Relaxed structures from a DFT study of CHCCHCH(C)O adsorbed on Mo(111)

They can include metastable forms and reference structures, such as a clean host or a free molecule. Learned potentials proposed many of the starting structures, and made any amorphous part.

A slab (C5H3Mo84O), relaxed in rev-vdW-DF2 with the first 42 atoms held:
93
Lattice="11.7814 0 0 -5.8907 10.203 0 0 0 25" pbc="T T F"
Mo 9.257 0.486 6
Mo 1.683 1.943 6
Mo 5.891 3.401 6
Mo -1.683 4.859 6
Mo 2.525 6.316 6
Mo 6.732 7.774 6
Mo -0.841 9.231 6
Mo 6.732 0.972 6.909
Mo -0.841 2.429 6.909
Mo 3.366 3.887 6.909
Mo 7.574 5.344 6.909
Mo 0 6.802 6.909
Mo 4.208 8.26 6.909
Mo -3.366 9.717 6.909
Mo 0 0 7.818
Mo 4.208 1.458 7.818
Mo 8.415 2.915 7.818
Mo 0.842 4.373 7.818
Mo 5.049 5.83 7.818
Mo -2.525 7.288 7.818
Mo 1.683 8.745 7.818
Mo 9.257 0.486 8.727
Mo 1.683 1.943 8.727
Mo 5.891 3.401 8.727
Mo -1.683 4.859 8.727
Mo 2.525 6.316 8.727
Mo 6.732 7.774 8.727
Mo -0.841 9.231 8.727
Mo 6.732 0.972 9.636
Mo -0.841 2.429 9.636
Mo 3.366 3.887 9.636
Mo 7.574 5.344 9.636
Mo 0 6.802 9.636
Mo 4.208 8.26 9.636
Mo -3.366 9.717 9.636
Mo 0 0 10.545
Mo 4.208 1.458 10.545
Mo 8.415 2.915 10.545
Mo 0.842 4.373 10.545
Mo 5.049 5.83 10.545
Mo -2.525 7.288 10.545
Mo 1.683 8.745 10.545
Mo 9.259 0.483 11.459
Mo 1.689 1.944 11.471
Mo 5.893 3.409 11.458
Mo -1.69 4.859 11.469
Mo 2.524 6.307 11.458
Mo 6.74 7.764 11.478
Mo -0.852 9.239 11.468
Mo 6.729 0.978 12.329
Mo -0.835 2.428 12.394
Mo 3.361 3.885 12.389
Mo 7.587 5.333 12.402
Mo -0.008 6.796 12.391
Mo 4.21 8.246 12.384
Mo -3.358 9.713 12.406
Mo 4.218 1.494 13.342
Mo 8.405 2.912 13.308
Mo 0.811 4.369 13.296
Mo 5.052 5.824 13.304
Mo -2.531 7.267 13.32
Mo 1.675 8.736 13.267
Mo -5.878 10.184 13.301
Mo 9.288 0.475 14.174
Mo 5.932 3.441 14.225
Mo 2.495 6.329 14.232
Mo -0.852 9.219 14.229
Mo 1.683 1.907 14.255
Mo -1.724 4.818 14.288
Mo 6.747 7.74 14.261
Mo 6.747 0.899 14.98
Mo -0.818 2.382 15.024
Mo 0.012 6.816 15.023
Mo 4.172 8.262 15.009
Mo -3.341 9.723 15.045
Mo 3.23 3.917 15.058
Mo 7.622 5.348 15.171
Mo 0.783 4.379 15.768
Mo 5.01 5.836 15.786
Mo -2.468 7.334 15.779
Mo 1.683 8.8 15.818
Mo -5.87 10.171 15.751
Mo 4.418 1.576 15.857
Mo 8.386 2.77 15.85
C 4.97 3.643 16.215
C 7.559 0.51 17.021
C 6.652 1.598 17.035
O 6.553 5.263 17.065
C 5.91 3.974 17.388
H 8.507 0.584 17.594
C 6.941 2.907 17.57
H 5.331 4.157 18.316
H 7.55 2.98 18.488

A slab (C5H3Mo84O), relaxed in rev-vdW-DF2 with the first 42 atoms held:
93
Lattice="11.7814 0 0 -5.8907 10.203 0 0 0 25" pbc="T T F"
Mo 9.257 0.486 6
Mo 1.683 1.943 6
Mo 5.891 3.401 6
Mo -1.683 4.859 6
Mo 2.525 6.316 6
Mo 6.732 7.774 6
Mo -0.841 9.231 6
Mo 6.732 0.972 6.909
Mo -0.841 2.429 6.909
Mo 3.366 3.887 6.909
Mo 7.574 5.344 6.909
Mo 0 6.802 6.909
Mo 4.208 8.26 6.909
Mo -3.366 9.717 6.909
Mo 0 0 7.818
Mo 4.208 1.458 7.818
Mo 8.415 2.915 7.818
Mo 0.842 4.373 7.818
Mo 5.049 5.83 7.818
Mo -2.525 7.288 7.818
Mo 1.683 8.745 7.818
Mo 9.257 0.486 8.727
Mo 1.683 1.943 8.727
Mo 5.891 3.401 8.727
Mo -1.683 4.859 8.727
Mo 2.525 6.316 8.727
Mo 6.732 7.774 8.727
Mo -0.841 9.231 8.727
Mo 6.732 0.972 9.636
Mo -0.841 2.429 9.636
Mo 3.366 3.887 9.636
Mo 7.574 5.344 9.636
Mo 0 6.802 9.636
Mo 4.208 8.26 9.636
Mo -3.366 9.717 9.636
Mo 0 0 10.545
Mo 4.208 1.458 10.545
Mo 8.415 2.915 10.545
Mo 0.842 4.373 10.545
Mo 5.049 5.83 10.545
Mo -2.525 7.288 10.545
Mo 1.683 8.745 10.545
Mo 9.271 0.493 11.461
Mo 1.677 1.95 11.482
Mo 5.876 3.4 11.456
Mo -1.678 4.857 11.453
Mo 2.519 6.31 11.467
Mo 6.745 7.779 11.462
Mo -0.844 9.234 11.467
Mo 6.73 0.974 12.384
Mo -0.824 2.425 12.381
Mo 3.34 3.878 12.407
Mo 7.572 5.33 12.372
Mo 0.004 6.808 12.367
Mo 4.215 8.252 12.391
Mo -3.369 9.721 12.41
Mo 0.009 0.006 13.306
Mo 4.183 1.458 13.314
Mo 8.409 2.901 13.283
Mo 0.809 4.368 13.324
Mo 5.051 5.831 13.281
Mo -2.507 7.267 13.306
Mo 1.705 8.777 13.268
Mo 9.257 0.482 14.237
Mo 5.868 3.384 14.239
Mo -1.682 4.833 14.238
Mo -0.874 9.281 14.248
Mo 1.687 2.009 14.348
Mo 2.523 6.287 14.256
Mo 6.751 7.748 14.254
Mo 6.726 1.003 15.019
Mo 3.402 3.948 15.048
Mo 7.532 5.301 15.002
Mo 0.136 6.999 14.979
Mo 4.2 8.238 15.006
Mo -0.94 2.34 15.117
Mo -3.358 9.625 15.058
Mo 4.209 1.521 15.785
Mo 8.332 2.953 15.799
Mo 5.069 5.837 15.758
Mo -2.465 7.086 15.828
Mo 1.74 8.823 15.767
Mo -5.833 10.127 15.784
Mo 0.665 4.487 15.912
C -1.002 5.65 16.121
C 1.949 1.077 16.426
C 0.794 1.972 16.494
O 10.039 2.809 17.074
H 2.616 1.199 17.337
C 0.557 2.885 17.611
C -0.758 3.332 17.805
H 1.31 3.074 18.386
H -1.046 3.987 18.634

A slab (C5H3Mo84O), relaxed in rev-vdW-DF2 with the first 42 atoms held:
93
Lattice="11.7814 0 0 -5.8907 10.203 0 0 0 25" pbc="T T F"
Mo 9.257 0.486 6
Mo 1.683 1.943 6
Mo 5.891 3.401 6
Mo -1.683 4.859 6
Mo 2.525 6.316 6
Mo 6.732 7.774 6
Mo -0.841 9.231 6
Mo 6.732 0.972 6.909
Mo -0.841 2.429 6.909
Mo 3.366 3.887 6.909
Mo 7.574 5.344 6.909
Mo 0 6.802 6.909
Mo 4.208 8.26 6.909
Mo -3.366 9.717 6.909
Mo 0 0 7.818
Mo 4.208 1.458 7.818
Mo 8.415 2.915 7.818
Mo 0.842 4.373 7.818
Mo 5.049 5.83 7.818
Mo -2.525 7.288 7.818
Mo 1.683 8.745 7.818
Mo 9.257 0.486 8.727
Mo 1.683 1.943 8.727
Mo 5.891 3.401 8.727
Mo -1.683 4.859 8.727
Mo 2.525 6.316 8.727
Mo 6.732 7.774 8.727
Mo -0.841 9.231 8.727
Mo 6.732 0.972 9.636
Mo -0.841 2.429 9.636
Mo 3.366 3.887 9.636
Mo 7.574 5.344 9.636
Mo 0 6.802 9.636
Mo 4.208 8.26 9.636
Mo -3.366 9.717 9.636
Mo 0 0 10.545
Mo 4.208 1.458 10.545
Mo 8.415 2.915 10.545
Mo 0.842 4.373 10.545
Mo 5.049 5.83 10.545
Mo -2.525 7.288 10.545
Mo 1.683 8.745 10.545
Mo 1.697 1.94 11.447
Mo 9.263 0.482 11.472
Mo 5.875 3.405 11.46
Mo -1.685 4.858 11.454
Mo 2.532 6.316 11.471
Mo 6.729 7.781 11.482
Mo -0.843 9.228 11.472
Mo -0.836 2.43 12.314
Mo 6.741 0.972 12.387
Mo 3.363 3.893 12.4
Mo 7.547 5.34 12.393
Mo 0.005 6.79 12.4
Mo 4.21 8.265 12.41
Mo -3.369 9.714 12.401
Mo 0.021 0.024 13.337
Mo 4.211 1.454 13.296
Mo 8.398 2.915 13.269
Mo 0.845 4.366 13.299
Mo 5.024 5.839 13.317
Mo -2.533 7.27 13.291
Mo 1.685 8.734 13.311
Mo 9.259 0.463 14.209
Mo 1.701 1.946 14.185
Mo -1.738 4.87 14.191
Mo -0.823 9.228 14.249
Mo 5.837 3.405 14.269
Mo 2.501 6.293 14.275
Mo 6.675 7.81 14.287
Mo 6.774 0.983 15.016
Mo -0.912 2.486 14.962
Mo 7.541 5.326 15.016
Mo -0.015 6.75 15.034
Mo 4.185 8.301 15.062
Mo -3.32 9.572 15.063
Mo 3.34 3.949 15.151
Mo 4.255 1.412 15.744
Mo 8.395 2.883 15.816
Mo 0.733 4.222 15.836
Mo 5.06 5.864 15.777
Mo -2.522 7.219 15.762
Mo 1.685 8.723 15.755
Mo 0.05 0.314 15.996
C 2.133 1.126 16.142
C 10.039 2.027 17.01
O 2.282 3.429 17.004
C -0.379 2.441 17.067
C 2.061 2.037 17.372
H 9.749 1.112 17.574
C 0.641 1.743 17.772
H 2.782 1.78 18.174
H 0.437 1.26 18.737

A slab (C5H3Mo84O), relaxed in rev-vdW-DF2 with the first 42 atoms held:
93
Lattice="11.7814 0 0 -5.8907 10.203 0 0 0 25" pbc="T T F"
Mo 9.257 0.486 6
Mo 1.683 1.943 6
Mo 5.891 3.401 6
Mo -1.683 4.859 6
Mo 2.525 6.316 6
Mo 6.732 7.774 6
Mo -0.841 9.231 6
Mo 6.732 0.972 6.909
Mo -0.841 2.429 6.909
Mo 3.366 3.887 6.909
Mo 7.574 5.344 6.909
Mo 0 6.802 6.909
Mo 4.208 8.26 6.909
Mo -3.366 9.717 6.909
Mo 0 0 7.818
Mo 4.208 1.458 7.818
Mo 8.415 2.915 7.818
Mo 0.842 4.373 7.818
Mo 5.049 5.83 7.818
Mo -2.525 7.288 7.818
Mo 1.683 8.745 7.818
Mo 9.257 0.486 8.727
Mo 1.683 1.943 8.727
Mo 5.891 3.401 8.727
Mo -1.683 4.859 8.727
Mo 2.525 6.316 8.727
Mo 6.732 7.774 8.727
Mo -0.841 9.231 8.727
Mo 6.732 0.972 9.636
Mo -0.841 2.429 9.636
Mo 3.366 3.887 9.636
Mo 7.574 5.344 9.636
Mo 0 6.802 9.636
Mo 4.208 8.26 9.636
Mo -3.366 9.717 9.636
Mo 0 0 10.545
Mo 4.208 1.458 10.545
Mo 8.415 2.915 10.545
Mo 0.842 4.373 10.545
Mo 5.049 5.83 10.545
Mo -2.525 7.288 10.545
Mo 1.683 8.745 10.545
Mo 9.253 0.488 11.465
Mo 1.688 1.94 11.473
Mo 5.892 3.4 11.46
Mo -1.699 4.858 11.465
Mo 2.525 6.313 11.458
Mo 6.739 7.777 11.465
Mo -0.844 9.238 11.476
Mo 3.371 3.885 12.326
Mo 6.736 0.974 12.396
Mo -0.846 2.433 12.399
Mo 7.561 5.36 12.394
Mo -0.008 6.794 12.385
Mo 4.215 8.251 12.386
Mo -3.366 9.72 12.4
Mo 11.767 0.001 13.306
Mo 4.23 1.484 13.333
Mo 8.4 2.92 13.309
Mo 0.831 4.369 13.287
Mo 5.054 5.824 13.296
Mo -2.537 7.288 13.306
Mo 1.681 8.73 13.292
Mo 9.268 0.475 14.24
Mo 1.652 1.926 14.221
Mo 5.907 3.456 14.235
Mo 2.533 6.309 14.196
Mo -1.72 4.86 14.26
Mo 6.718 7.773 14.268
Mo -0.88 9.239 14.269
Mo -0.849 2.447 15.036
Mo 3.287 3.922 15.016
Mo 0 6.773 15.009
Mo 4.204 8.242 15.03
Mo -3.388 9.741 15.035
Mo 6.788 0.87 15.072
Mo 7.57 5.415 15.143
Mo 4.294 1.558 15.796
Mo 8.389 2.904 15.801
Mo 0.857 4.397 15.83
Mo -2.487 7.341 15.769
Mo 1.69 8.681 15.759
Mo 5.876 10.197 15.752
Mo 5.042 5.861 15.877
C 6.174 2.578 16.224
O 7.564 4.364 17.049
C 3.927 4.209 17.06
C 2.569 3.987 17.155
C 6.36 3.566 17.382
C 5.162 4.453 17.683
H 2.204 3.33 17.969
H 6.632 3.027 18.313
H 5.173 4.917 18.68

A slab (C5H3Mo84O), relaxed in rev-vdW-DF2 with the first 42 atoms held:
93
Lattice="11.7814 0 0 -5.8907 10.203 0 0 0 25" pbc="T T F"
Mo 9.257 0.486 6
Mo 1.683 1.943 6
Mo 5.891 3.401 6
Mo -1.683 4.859 6
Mo 2.525 6.316 6
Mo 6.732 7.774 6
Mo -0.841 9.231 6
Mo 6.732 0.972 6.909
Mo -0.841 2.429 6.909
Mo 3.366 3.887 6.909
Mo 7.574 5.344 6.909
Mo 0 6.802 6.909
Mo 4.208 8.26 6.909
Mo -3.366 9.717 6.909
Mo 0 0 7.818
Mo 4.208 1.458 7.818
Mo 8.415 2.915 7.818
Mo 0.842 4.373 7.818
Mo 5.049 5.83 7.818
Mo -2.525 7.288 7.818
Mo 1.683 8.745 7.818
Mo 9.257 0.486 8.727
Mo 1.683 1.943 8.727
Mo 5.891 3.401 8.727
Mo -1.683 4.859 8.727
Mo 2.525 6.316 8.727
Mo 6.732 7.774 8.727
Mo -0.841 9.231 8.727
Mo 6.732 0.972 9.636
Mo -0.841 2.429 9.636
Mo 3.366 3.887 9.636
Mo 7.574 5.344 9.636
Mo 0 6.802 9.636
Mo 4.208 8.26 9.636
Mo -3.366 9.717 9.636
Mo 0 0 10.545
Mo 4.208 1.458 10.545
Mo 8.415 2.915 10.545
Mo 0.842 4.373 10.545
Mo 5.049 5.83 10.545
Mo -2.525 7.288 10.545
Mo 1.683 8.745 10.545
Mo 9.256 0.478 11.465
Mo 1.687 1.948 11.465
Mo 5.89 3.405 11.488
Mo -1.686 4.859 11.461
Mo 2.521 6.321 11.451
Mo 6.727 7.772 11.462
Mo -0.832 9.228 11.465
Mo 6.723 0.97 12.391
Mo -0.841 2.428 12.39
Mo 3.359 3.876 12.38
Mo 7.564 5.343 12.393
Mo -0.007 6.794 12.385
Mo 4.206 8.247 12.394
Mo -3.357 9.716 12.381
Mo 11.777 0.003 13.294
Mo 4.201 1.474 13.301
Mo 8.419 2.898 13.299
Mo 0.835 4.374 13.299
Mo 5.021 5.822 13.32
Mo -2.529 7.288 13.283
Mo 1.689 8.733 13.317
Mo 9.239 0.482 14.244
Mo -1.698 4.866 14.235
Mo 2.531 6.292 14.196
Mo 6.758 7.777 14.241
Mo 1.687 1.915 14.252
Mo 5.899 3.408 14.265
Mo -0.833 9.204 14.256
Mo 6.724 0.958 15.014
Mo -0.842 2.433 15.022
Mo 7.596 5.332 15.015
Mo -3.351 9.706 15.014
Mo 3.286 3.832 15.132
Mo -0.078 6.786 15.082
Mo 4.272 8.338 15.091
Mo 8.442 2.897 15.749
Mo 0.025 0.038 15.77
Mo 4.231 1.383 15.836
Mo 0.798 4.389 15.803
Mo -2.592 7.314 15.767
Mo 1.711 8.707 15.776
Mo 5.033 5.94 15.851
C 3.023 6.953 16.211
C 4.637 3.234 16.848
H 5.735 3.149 17.021
O 0.784 6.175 16.965
C 4.066 4.517 17.084
C 2.666 4.729 17.297
C 2.237 6.196 17.28
H 2.145 4.071 18.023
H 2.328 6.664 18.282
